Relaxed crystal structures

BeB2O4 (R-3), relaxed in B3LYP:
{"group": "R-3", "cell": {"a": 11.648, "c": 7.678}, "sites": [["B", "18f", 0.0092, 0.206, 0.4171], ["B", "18f", 0.0181, 0.2122, 0.0837], ["Be", "18f", 0.0155, 0.2104, 0.7506], ["O", "18f", 0.0019, 0.6593, 0.2501], ["O", "18f", 0.0747, 0.2025, 0.2514], ["O", "18f", 0.0866, 0.2091, 0.571], ["O", "18f", 0.0946, 0.2123, 0.9294]]}

Be2SiO4 (I-42m), relaxed in r2SCAN:
{"group": "I-42m", "cell": {"a": 3.929, "c": 7.746}, "sites": [["Si", "2a", 0, 0, 0], ["Be", "4d", 0, 0.5, 0.25], ["O", "8i", 0.2275, 0.2275, 0.1334]]}

BeB2O4 (P21/c), relaxed in r2SCAN:
{"group": "P2_1/n", "cell": {"a": 5.34, "b": 8.745, "c": 4.217, "beta": 89.78}, "sites": [["B", "4e", 0.2261, 0.4097, 0.3231], ["B", "4e", 0.4828, 0.1649, 0.3279], ["Be", "4e", -0.0179, 0.1614, 0.3252], ["O", "4e", 0.4477, 0.3242, 0.2102], ["O", "4e", 0.015, 0.3316, 0.1745], ["O", "4e", 0.2533, 0.0714, 0.2589], ["O", "4e", 0.7115, 0.1077, 0.1722]]}
